Relaxed structures: Pnma SrTa2O6(100) on F-43m GaP(110)

1 cell of SrTa2O6(100) on 2 of GaP(110), with [001] along [001]; the film is strained by +0.8% and −3.1% in the plane and +1.5% along its normal. The learned potential PET-MAD placed the film on the substrate, for up to three pairs of terminations. DFT then relaxed up to 6 Å on each side of the interface, with the rest of the substrate held and the rest of the film rigid, and the same atoms of each slab alone.

The interface (20 Ga, 48 O, 20 P, 8 Sr and 16 Ta atoms), relaxed in r2SCAN+rVV10:
112
Lattice="0 5.4344 0 -7.6854 0 0 0 0 56" pbc="T T F"
P -3.849 1.202 7.483
P -0.006 1.202 7.483
Ga -5.77 2.338 8.083
Ga -1.927 2.338 8.083
Ga -3.843 0.001 9.533
Ga -0.001 0.001 9.533
P -5.766 4.078 9.618
P -1.924 4.078 9.618
P -3.843 1.336 11.51
P -0.001 1.336 11.51
Ga -5.763 2.704 11.547
Ga -1.92 2.704 11.547
Ga -3.843 0 13.446
Ga 0 0 13.446
P -5.764 4.076 13.446
P -1.921 4.076 13.446
P -3.843 1.359 15.367
P 0 1.359 15.367
Ga -5.764 2.717 15.367
Ga -1.921 2.717 15.367
Ga -3.843 0 17.289
Ga 0 0 17.289
P -5.764 4.076 17.289
P -1.921 4.076 17.289
P -3.843 1.359 19.21
P 0 1.359 19.21
Ga -5.764 2.717 19.21
Ga -1.921 2.717 19.21
Ga -7.679 0.002 21.136
Ga -3.848 0.002 21.136
P -5.763 4.065 21.134
P -1.921 4.088 21.121
P -3.824 1.38 23.061
P -0.015 1.38 23.06
Ga -5.762 2.732 23.08
Ga -1.92 2.753 23.051
Ga -3.703 5.259 24.808
Ga -0.134 5.26 24.807
P -5.762 4.135 24.966
P -1.917 3.821 25.109
O -3.759 0.636 26.663
O -0.081 0.637 26.664
Sr -5.763 2.024 26.956
O -1.92 4.567 28.16
Ta -3.783 5.038 28.2
Ta -0.061 5.039 28.201
O -5.762 5.333 28.341
O -7.324 3.178 28.746
O -4.195 3.175 28.745
O -3.473 0.592 29.769
O -0.366 0.597 29.768
Ta -7.621 2.401 30.476
Ta -3.844 2.41 30.472
O -1.913 2.785 30.465
O -5.754 1.888 30.641
Sr -1.917 5.125 31.628
O -7.425 3.83 31.781
O -4.094 3.828 31.779
O -3.582 1.401 32.314
O -0.241 1.4 32.315
Sr -5.755 0.103 32.523
O -1.921 3.378 33.481
Ta -3.845 2.805 33.631
Ta -0.079 2.826 33.626
O -5.756 2.457 33.659
O -7.293 4.593 34.439
O -4.207 4.603 34.435
O -3.455 1.877 35.249
O -0.365 1.883 35.252
O -1.911 5.176 36.034
Ta -7.671 0.089 36.058
Ta -3.905 0.105 36.061
O -5.76 0.658 36.208
Sr -1.91 2.818 37.164
O -7.423 4.116 37.374
O -4.079 4.117 37.373
O -3.582 1.118 37.899
O -0.241 1.119 37.899
Sr -5.754 2.416 38.103
O -1.903 4.579 39.065
O -5.753 0.067 39.244
Ta -7.664 5.147 39.215
Ta -3.746 5.13 39.211
O -7.301 3.35 40.017
O -4.216 3.36 40.02
O -3.459 0.635 40.838
O -0.368 0.64 40.836
Ta -7.597 2.412 41.645
Ta -3.83 2.431 41.641
O -1.913 2.781 41.615
O -5.749 1.863 41.79
Sr -1.913 5.137 42.748
O -7.429 3.835 42.957
O -4.087 3.838 42.955
O -3.571 1.4 43.488
O -0.248 1.396 43.488
Sr -5.754 0.098 43.652
O -1.915 3.371 44.661
O -5.756 2.441 44.788
Ta -3.828 2.798 44.811
Ta -0.051 2.807 44.808
O -7.288 4.624 45.533
O -4.212 4.631 45.531
O -3.524 2.029 46.505
O -0.303 2.024 46.502
Ta -7.564 0.11 47.139
Ta -3.936 0.112 47.14
O -1.91 0.097 47.213
O -5.753 0.716 47.401
Sr -1.912 3.085 48.159
O -7.623 4.381 48.509
O -3.881 4.385 48.513

The strained slab of Pnma SrTa2O6(100) alone (48 O, 8 Sr and 16 Ta atoms), relaxed in r2SCAN+rVV10:
72
Lattice="0 5.4344 0 -7.6854 0 0 0 0 35.84" pbc="T T F"
O -7.559 0.433 7.002
O -3.964 0.426 6.998
Sr -5.758 1.948 7.331
O -1.918 4.556 8.4
Ta -3.784 5.026 8.584
Ta -0.056 5.029 8.585
O -5.761 5.348 8.878
O -7.315 3.142 9.026
O -4.2 3.137 9.027
O -3.393 0.642 10.122
O -0.444 0.651 10.12
Ta -7.619 2.417 10.802
Ta -3.824 2.429 10.799
O -1.912 2.876 10.781
O -5.751 1.928 10.966
Sr -1.914 5.152 11.995
O -7.422 3.856 12.11
O -4.094 3.853 12.11
O -3.579 1.43 12.641
O -0.239 1.43 12.642
Sr -5.753 0.133 12.85
O -1.919 3.408 13.808
O -5.754 2.487 13.987
Ta -3.843 2.835 13.958
Ta -0.076 2.856 13.953
O -7.291 4.623 14.766
O -4.204 4.633 14.762
O -3.453 1.907 15.576
O -0.362 1.913 15.579
Ta -7.669 0.119 16.385
Ta -3.902 0.135 16.388
O -1.908 5.206 16.361
O -5.757 0.688 16.535
Sr -1.907 2.848 17.491
O -7.42 4.146 17.701
O -4.077 4.147 17.701
O -3.58 1.148 18.226
O -0.238 1.149 18.226
Sr -5.751 2.446 18.43
O -1.901 4.609 19.392
Ta -7.661 5.177 19.543
Ta -3.743 5.16 19.538
O -5.75 0.097 19.572
O -7.299 3.38 20.344
O -4.214 3.389 20.347
O -3.457 0.665 21.165
O -0.366 0.67 21.163
O -1.91 2.811 21.942
Ta -7.594 2.442 21.972
Ta -3.827 2.461 21.968
O -5.747 1.893 22.118
Sr -1.911 5.167 23.075
O -7.426 3.865 23.284
O -4.085 3.868 23.282
O -3.569 1.43 23.815
O -0.245 1.426 23.815
Sr -5.752 0.128 23.979
O -1.913 3.401 24.988
O -5.753 2.47 25.115
Ta -3.826 2.828 25.139
Ta -0.048 2.837 25.135
O -7.286 4.654 25.86
O -4.21 4.661 25.858
O -3.522 2.059 26.832
O -0.3 2.054 26.829
Ta -7.562 0.14 27.467
Ta -3.933 0.142 27.467
O -1.907 0.127 27.54
O -5.75 0.746 27.729
Sr -1.91 3.115 28.486
O -7.621 4.411 28.837
O -3.878 4.415 28.84
